Relaxed structures from a DFT study of NF3 adsorbed on α-quartz SiO2(0001) with 9.7 geminal silanols per nm²

They can include metastable forms and reference structures, such as a clean host or a free molecule. Learned potentials proposed many of the starting structures, and made any amorphous part.

A slab (F3H28NO84Si35), relaxed in r2SCAN+rVV10 with the first 56 atoms held:
151
Lattice="12.8783 0 0 -6.4392 11.153 0 0 0 26" pbc="T T F"
O 4.898 0.035 5
H 0.004 0.703 5.009
O 0.299 1.628 5
H 8.283 2.296 5.009
O 8.578 3.221 5
H 3.683 3.89 5.009
O 3.978 4.815 5
H -0.916 5.483 5.009
O -0.621 6.408 5
H 7.363 7.076 5.009
O 7.658 8.001 5
H 2.764 8.669 5.009
O 3.058 9.595 5
H -1.836 10.263 5.009
H 6.634 0.006 5.192
H 2.035 1.599 5.192
H 10.314 3.192 5.192
H 5.714 4.786 5.192
H 1.115 6.379 5.192
H -3.485 7.972 5.192
H 4.794 9.565 5.192
O 7.541 0.274 5.441
O 2.942 1.867 5.441
O -1.658 3.46 5.441
O 6.621 5.053 5.441
O 2.022 6.647 5.441
O -2.578 8.24 5.441
O 5.701 9.833 5.441
Si 4.106 0.968 6.098
Si -0.493 2.562 6.098
Si 7.786 4.155 6.098
Si 3.187 5.748 6.098
Si -1.413 7.341 6.098
Si 6.866 8.935 6.098
Si 2.267 10.528 6.098
O 9.677 0.513 6.697
O 5.077 2.107 6.697
O 0.478 3.7 6.697
O 8.757 5.293 6.697
O 4.157 6.887 6.697
O -0.442 8.48 6.697
O -5.042 10.073 6.697
O -0.869 1.538 7.291
O 7.41 3.131 7.291
O 2.81 4.724 7.291
O -1.789 6.317 7.291
O 6.49 7.911 7.291
O 1.891 9.504 7.291
O -2.709 11.097 7.291
Si 10.744 0.739 7.89
Si 6.144 2.333 7.89
Si 1.545 3.926 7.89
Si -3.054 5.519 7.89
Si 5.224 7.113 7.89
Si 0.625 8.706 7.89
Si -3.974 10.299 7.89
O 6.616 0.912 8.483
O 2.016 2.507 8.488
O 10.296 4.099 8.484
O 5.696 5.692 8.484
O 1.097 7.286 8.486
O -3.503 8.879 8.488
O 4.782 10.473 8.483
O 10.065 1.573 9.095
O 5.466 3.168 9.095
O 0.866 4.762 9.095
O 9.145 6.353 9.095
O 4.547 7.948 9.096
O -0.054 9.54 9.095
O -4.653 11.134 9.095
Si 1.746 1.474 9.701
Si 10.027 3.068 9.698
Si 5.427 4.662 9.699
Si 0.828 6.255 9.7
Si -3.773 7.847 9.701
Si 4.51 9.443 9.697
Si -0.094 11.035 9.698
O 4.894 0.09 10.374
O 0.295 1.681 10.38
O 8.575 3.276 10.375
O 3.976 4.871 10.377
O -0.623 6.465 10.379
O 7.653 8.053 10.378
O 3.057 9.655 10.368
O 7.489 0.122 10.815
O 2.889 1.71 10.82
O -1.708 3.307 10.816
O 6.571 4.9 10.816
O 1.971 6.492 10.819
O -2.631 8.083 10.821
O 5.652 9.678 10.818
Si 4.188 1.031 11.485
Si -0.412 2.626 11.486
Si 7.868 4.219 11.483
Si 3.269 5.812 11.486
Si -1.333 7.404 11.488
Si 6.948 8.996 11.488
Si 2.349 10.595 11.478
O 9.855 0.54 11.984
O 5.258 2.128 11.987
O 0.658 3.72 11.99
O 8.938 5.314 11.987
O 4.336 6.908 11.993
O -0.27 8.504 11.995
O -4.857 10.088 11.99
O 3.742 0.201 12.799
O -0.867 1.803 12.801
O 7.419 3.392 12.796
O 2.82 4.981 12.798
O -1.78 6.572 12.8
O 6.495 8.17 12.802
O 1.903 9.759 12.787
Si 10.768 0.884 13.28
Si 6.171 2.482 13.28
Si 1.571 4.074 13.283
Si -3.031 5.667 13.283
Si 5.247 7.263 13.287
Si 0.659 8.852 13.279
Si -3.946 10.447 13.284
O 6.919 1.231 13.981
O 2.311 2.823 13.993
O -2.293 4.414 13.992
O 5.989 6.012 13.995
O 1.406 7.596 13.973
O -3.206 9.198 13.997
O 5.085 10.781 13.966
H 6.511 0.368 14.19
H 1.902 1.955 14.182
H 10.173 3.551 14.192
H 5.58 5.145 14.188
H 0.993 6.734 14.178
H -3.617 8.332 14.187
H 4.668 9.922 14.174
O 1.567 0.192 14.29
H 8.886 1.573 14.284
O 9.842 1.758 14.308
H 4.294 3.178 14.287
O 5.248 3.373 14.294
H -0.304 4.776 14.29
O 0.65 4.972 14.294
H 7.969 6.368 14.287
O 8.923 6.563 14.293
H 3.365 7.961 14.279
O 4.32 8.155 14.3
H -1.203 9.551 14.311
O -0.249 9.744 14.308
H -5.826 11.148 14.28
N 2.568 10.245 16.091
F 8.164 0.072 16.575
F 2.086 9.118 16.723
F 3.725 10.493 16.799

A slab (F3H28NO84Si35), relaxed in r2SCAN+rVV10 with the first 56 atoms held:
151
Lattice="12.8783 0 0 -6.4392 11.153 0 0 0 26" pbc="T T F"
O 4.898 0.035 5
H 0.004 0.703 5.009
O 0.299 1.628 5
H 8.283 2.296 5.009
O 8.578 3.221 5
H 3.683 3.89 5.009
O 3.978 4.815 5
H -0.916 5.483 5.009
O -0.621 6.408 5
H 7.363 7.076 5.009
O 7.658 8.001 5
H 2.764 8.669 5.009
O 3.058 9.595 5
H -1.836 10.263 5.009
H 6.634 0.006 5.192
H 2.035 1.599 5.192
H 10.314 3.192 5.192
H 5.714 4.786 5.192
H 1.115 6.379 5.192
H -3.485 7.972 5.192
H 4.794 9.565 5.192
O 7.541 0.274 5.441
O 2.942 1.867 5.441
O -1.658 3.46 5.441
O 6.621 5.053 5.441
O 2.022 6.647 5.441
O -2.578 8.24 5.441
O 5.701 9.833 5.441
Si 4.106 0.968 6.098
Si -0.493 2.562 6.098
Si 7.786 4.155 6.098
Si 3.187 5.748 6.098
Si -1.413 7.341 6.098
Si 6.866 8.935 6.098
Si 2.267 10.528 6.098
O 9.677 0.513 6.697
O 5.077 2.107 6.697
O 0.478 3.7 6.697
O 8.757 5.293 6.697
O 4.157 6.887 6.697
O -0.442 8.48 6.697
O -5.042 10.073 6.697
O -0.869 1.538 7.291
O 7.41 3.131 7.291
O 2.81 4.724 7.291
O -1.789 6.317 7.291
O 6.49 7.911 7.291
O 1.891 9.504 7.291
O -2.709 11.097 7.291
Si 10.744 0.739 7.89
Si 6.144 2.333 7.89
Si 1.545 3.926 7.89
Si -3.054 5.519 7.89
Si 5.224 7.113 7.89
Si 0.625 8.706 7.89
Si -3.974 10.299 7.89
O 6.616 0.912 8.482
O 2.016 2.506 8.486
O 10.297 4.099 8.484
O 5.696 5.692 8.483
O 1.098 7.286 8.485
O -3.502 8.88 8.487
O 4.783 10.473 8.482
O 10.066 1.573 9.096
O 5.466 3.167 9.096
O 0.867 4.762 9.095
O 9.146 6.354 9.095
O 4.547 7.948 9.096
O -0.053 9.54 9.096
O -4.653 11.134 9.095
Si 1.746 1.475 9.7
Si 10.027 3.068 9.698
Si 5.427 4.662 9.698
Si 0.829 6.256 9.7
Si -3.772 7.847 9.701
Si 4.511 9.443 9.697
Si -0.093 11.035 9.697
O 4.894 0.09 10.373
O 0.295 1.682 10.379
O 8.575 3.277 10.374
O 3.975 4.87 10.375
O -0.622 6.465 10.379
O 7.655 8.054 10.378
O 3.057 9.656 10.367
O 7.489 0.123 10.814
O 2.89 1.711 10.819
O -1.708 3.306 10.817
O 6.571 4.9 10.816
O 1.972 6.493 10.818
O -2.629 8.083 10.821
O 5.652 9.678 10.818
Si 4.189 1.032 11.484
Si -0.412 2.625 11.487
Si 7.869 4.22 11.482
Si 3.27 5.811 11.485
Si -1.331 7.404 11.489
Si 6.949 8.997 11.487
Si 2.35 10.596 11.477
O 9.857 0.539 11.983
O 5.258 2.129 11.985
O 0.658 3.72 11.99
O 8.938 5.315 11.986
O 4.339 6.906 11.989
O -0.266 8.503 11.996
O -4.857 10.089 11.99
O 3.743 0.203 12.798
O -0.866 1.801 12.802
O 7.419 3.393 12.796
O 2.821 4.982 12.797
O -1.779 6.572 12.8
O 6.497 8.17 12.801
O 1.904 9.761 12.785
Si 10.768 0.885 13.28
Si 6.171 2.483 13.278
Si 1.572 4.075 13.283
Si -3.031 5.667 13.283
Si 5.248 7.262 13.285
Si 0.661 8.854 13.28
Si -3.945 10.448 13.283
O 6.92 1.231 13.978
O 2.313 2.824 13.992
O -2.293 4.413 13.991
O 5.992 6.012 13.993
O 1.408 7.6 13.978
O -3.203 9.198 13.994
O 5.081 10.783 13.971
H 6.511 0.369 14.188
H 1.904 1.956 14.182
H 10.173 3.55 14.189
H 5.582 5.146 14.187
H 0.996 6.737 14.181
H -3.614 8.332 14.185
H 4.667 9.922 14.179
O 1.569 0.193 14.29
H 8.884 1.576 14.28
O 9.84 1.761 14.304
H 4.294 3.178 14.285
O 5.248 3.373 14.293
H -0.303 4.779 14.289
O 0.651 4.974 14.293
H 7.971 6.37 14.285
O 8.925 6.565 14.291
H 3.363 7.961 14.268
O 4.319 8.152 14.295
H -1.206 9.552 14.305
O -0.251 9.745 14.307
H -5.824 11.15 14.281
N 2.398 10.117 16.107
F 8.07 0.015 16.57
F 3.604 10.352 16.736
F 1.901 9.059 16.837

A slab (F3H28NO84Si35), relaxed in r2SCAN+rVV10 with the first 56 atoms held:
151
Lattice="12.8783 0 0 -6.4392 11.153 0 0 0 26" pbc="T T F"
O 4.898 0.035 5
H 0.004 0.703 5.009
O 0.299 1.628 5
H 8.283 2.296 5.009
O 8.578 3.221 5
H 3.683 3.89 5.009
O 3.978 4.815 5
H -0.916 5.483 5.009
O -0.621 6.408 5
H 7.363 7.076 5.009
O 7.658 8.001 5
H 2.764 8.669 5.009
O 3.058 9.595 5
H -1.836 10.263 5.009
H 6.634 0.006 5.192
H 2.035 1.599 5.192
H 10.314 3.192 5.192
H 5.714 4.786 5.192
H 1.115 6.379 5.192
H -3.485 7.972 5.192
H 4.794 9.565 5.192
O 7.541 0.274 5.441
O 2.942 1.867 5.441
O -1.658 3.46 5.441
O 6.621 5.053 5.441
O 2.022 6.647 5.441
O -2.578 8.24 5.441
O 5.701 9.833 5.441
Si 4.106 0.968 6.098
Si -0.493 2.562 6.098
Si 7.786 4.155 6.098
Si 3.187 5.748 6.098
Si -1.413 7.341 6.098
Si 6.866 8.935 6.098
Si 2.267 10.528 6.098
O 9.677 0.513 6.697
O 5.077 2.107 6.697
O 0.478 3.7 6.697
O 8.757 5.293 6.697
O 4.157 6.887 6.697
O -0.442 8.48 6.697
O -5.042 10.073 6.697
O -0.869 1.538 7.291
O 7.41 3.131 7.291
O 2.81 4.724 7.291
O -1.789 6.317 7.291
O 6.49 7.911 7.291
O 1.891 9.504 7.291
O -2.709 11.097 7.291
Si 10.744 0.739 7.89
Si 6.144 2.333 7.89
Si 1.545 3.926 7.89
Si -3.054 5.519 7.89
Si 5.224 7.113 7.89
Si 0.625 8.706 7.89
Si -3.974 10.299 7.89
O 6.62 0.914 8.483
O 2.017 2.505 8.483
O 10.296 4.1 8.487
O 5.696 5.692 8.483
O 1.097 7.286 8.484
O -3.502 8.879 8.486
O 4.776 10.473 8.488
O 10.065 1.574 9.095
O 5.466 3.167 9.096
O 0.867 4.761 9.096
O 9.146 6.355 9.095
O 4.546 7.947 9.096
O -0.052 9.541 9.096
O -4.653 11.133 9.095
Si 1.747 1.475 9.698
Si 10.026 3.068 9.701
Si 5.428 4.662 9.698
Si 0.828 6.255 9.699
Si -3.771 7.848 9.7
Si 4.506 9.441 9.701
Si -0.089 11.036 9.698
O 4.897 0.095 10.37
O 0.295 1.683 10.374
O 8.574 3.275 10.379
O 3.976 4.87 10.375
O -0.623 6.465 10.376
O 7.657 8.058 10.379
O 3.054 9.646 10.378
O 7.492 0.119 10.818
O 2.89 1.714 10.816
O -1.71 3.304 10.82
O 6.572 4.901 10.815
O 1.972 6.493 10.816
O -2.628 8.085 10.819
O 5.649 9.676 10.821
Si 4.19 1.035 11.479
Si -0.41 2.624 11.485
Si 7.867 4.22 11.486
Si 3.269 5.813 11.483
Si -1.33 7.405 11.486
Si 6.947 8.997 11.488
Si 2.349 10.59 11.487
O 9.862 0.529 11.99
O 5.256 2.133 11.985
O 0.659 3.721 11.987
O 8.938 5.314 11.989
O 4.339 6.908 11.987
O -0.263 8.502 11.992
O -4.867 10.097 11.995
O 3.744 0.199 12.788
O -0.857 1.795 12.798
O 7.413 3.397 12.801
O 2.819 4.986 12.797
O -1.778 6.574 12.798
O 6.5 8.165 12.801
O 1.897 9.764 12.801
Si 10.772 0.888 13.284
Si 6.169 2.479 13.28
Si 1.572 4.075 13.28
Si -3.027 5.668 13.283
Si 5.248 7.261 13.283
Si 0.648 8.856 13.287
Si -3.94 10.445 13.279
O 6.925 1.224 13.968
O 2.321 2.824 13.98
O -2.287 4.417 13.992
O 5.986 6.008 13.993
O 1.39 7.605 13.995
O -3.194 9.189 13.974
O 5.073 10.792 13.998
H 6.508 0.364 14.174
H 1.914 1.961 14.189
H 10.182 3.549 14.182
H 5.574 5.144 14.191
H 0.981 6.739 14.187
H -3.606 8.326 14.178
H 4.662 9.925 14.187
O 1.59 0.185 14.307
H 8.892 1.59 14.279
O 9.846 1.787 14.289
H 4.286 3.169 14.281
O 5.242 3.354 14.306
H -0.305 4.771 14.286
O 0.649 4.965 14.295
H 7.976 6.37 14.289
O 8.929 6.565 14.294
H 3.371 7.962 14.286
O 4.325 8.158 14.292
H -1.232 9.553 14.282
O -0.277 9.749 14.299
H -5.803 11.146 14.309
N 4.455 0.734 16.091
F 3.579 1.677 16.591
F -2.456 10.727 16.67
F 5.59 0.98 16.833

A slab (F3H28NO84Si35), relaxed in r2SCAN+rVV10 with the first 56 atoms held:
151
Lattice="12.8783 0 0 -6.4392 11.153 0 0 0 26" pbc="T T F"
O 4.898 0.035 5
H 0.004 0.703 5.009
O 0.299 1.628 5
H 8.283 2.296 5.009
O 8.578 3.221 5
H 3.683 3.89 5.009
O 3.978 4.815 5
H -0.916 5.483 5.009
O -0.621 6.408 5
H 7.363 7.076 5.009
O 7.658 8.001 5
H 2.764 8.669 5.009
O 3.058 9.595 5
H -1.836 10.263 5.009
H 6.634 0.006 5.192
H 2.035 1.599 5.192
H 10.314 3.192 5.192
H 5.714 4.786 5.192
H 1.115 6.379 5.192
H -3.485 7.972 5.192
H 4.794 9.565 5.192
O 7.541 0.274 5.441
O 2.942 1.867 5.441
O -1.658 3.46 5.441
O 6.621 5.053 5.441
O 2.022 6.647 5.441
O -2.578 8.24 5.441
O 5.701 9.833 5.441
Si 4.106 0.968 6.098
Si -0.493 2.562 6.098
Si 7.786 4.155 6.098
Si 3.187 5.748 6.098
Si -1.413 7.341 6.098
Si 6.866 8.935 6.098
Si 2.267 10.528 6.098
O 9.677 0.513 6.697
O 5.077 2.107 6.697
O 0.478 3.7 6.697
O 8.757 5.293 6.697
O 4.157 6.887 6.697
O -0.442 8.48 6.697
O -5.042 10.073 6.697
O -0.869 1.538 7.291
O 7.41 3.131 7.291
O 2.81 4.724 7.291
O -1.789 6.317 7.291
O 6.49 7.911 7.291
O 1.891 9.504 7.291
O -2.709 11.097 7.291
Si 10.744 0.739 7.89
Si 6.144 2.333 7.89
Si 1.545 3.926 7.89
Si -3.054 5.519 7.89
Si 5.224 7.113 7.89
Si 0.625 8.706 7.89
Si -3.974 10.299 7.89
O 6.621 0.913 8.482
O 2.016 2.505 8.483
O 10.297 4.099 8.484
O 5.696 5.693 8.485
O 1.097 7.285 8.484
O -3.502 8.879 8.484
O 4.778 10.472 8.485
O 10.066 1.574 9.096
O 5.466 3.167 9.096
O 0.867 4.761 9.096
O 9.147 6.354 9.096
O 4.546 7.947 9.095
O -0.051 9.541 9.096
O -4.651 11.134 9.096
Si 1.749 1.476 9.699
Si 10.027 3.068 9.699
Si 5.428 4.662 9.699
Si 0.829 6.255 9.699
Si -3.771 7.848 9.699
Si 4.508 9.441 9.7
Si -0.089 11.037 9.697
O 4.898 0.096 10.368
O 0.298 1.683 10.377
O 8.576 3.276 10.376
O 3.976 4.869 10.377
O -0.622 6.465 10.378
O 7.656 8.056 10.377
O 3.056 9.65 10.376
O 7.492 0.121 10.817
O 2.893 1.717 10.815
O -1.707 3.306 10.817
O 6.572 4.899 10.817
O 1.973 6.494 10.816
O -2.628 8.087 10.818
O 5.651 9.678 10.818
Si 4.191 1.034 11.48
Si -0.409 2.627 11.484
Si 7.869 4.219 11.484
Si 3.27 5.813 11.484
Si -1.33 7.408 11.486
Si 6.948 8.998 11.486
Si 2.35 10.593 11.485
O 9.86 0.535 11.988
O 5.259 2.127 11.992
O 0.66 3.723 11.987
O 8.939 5.314 11.988
O 4.34 6.908 11.987
O -0.263 8.505 11.991
O -4.863 10.094 11.992
O 3.74 0.196 12.785
O -0.859 1.801 12.799
O 7.419 3.392 12.799
O 2.819 4.989 12.799
O -1.78 6.579 12.799
O 6.499 8.171 12.8
O 1.899 9.767 12.799
Si 10.77 0.894 13.283
Si 6.17 2.486 13.285
Si 1.571 4.08 13.282
Si -3.03 5.672 13.282
Si 5.249 7.265 13.283
Si 0.65 8.861 13.285
Si -3.946 10.45 13.282
O 6.912 1.238 13.997
O 2.314 2.83 13.989
O -2.289 4.423 13.995
O 5.988 6.016 13.996
O 1.392 7.609 13.993
O -3.21 9.2 13.998
O 5.073 10.797 13.995
H 6.503 0.372 14.195
H 1.905 1.964 14.185
H 10.181 3.554 14.183
H 5.58 5.146 14.183
H 0.982 6.742 14.183
H -3.619 8.331 14.182
H 4.664 9.929 14.182
H 0.614 0.002 14.28
O 1.569 0.194 14.294
H 8.891 1.595 14.285
O 9.845 1.791 14.29
H 4.297 3.181 14.3
O 5.248 3.389 14.291
H -0.308 4.779 14.284
O 0.646 4.974 14.292
H 7.969 6.373 14.283
O 8.923 6.569 14.29
H 3.37 7.969 14.283
O 4.324 8.165 14.289
H -1.225 9.57 14.292
O -0.27 9.757 14.297
F 4.222 0.626 15.652
N 3.461 0.427 16.805
F 2.774 1.616 16.886
F 4.413 0.585 17.787
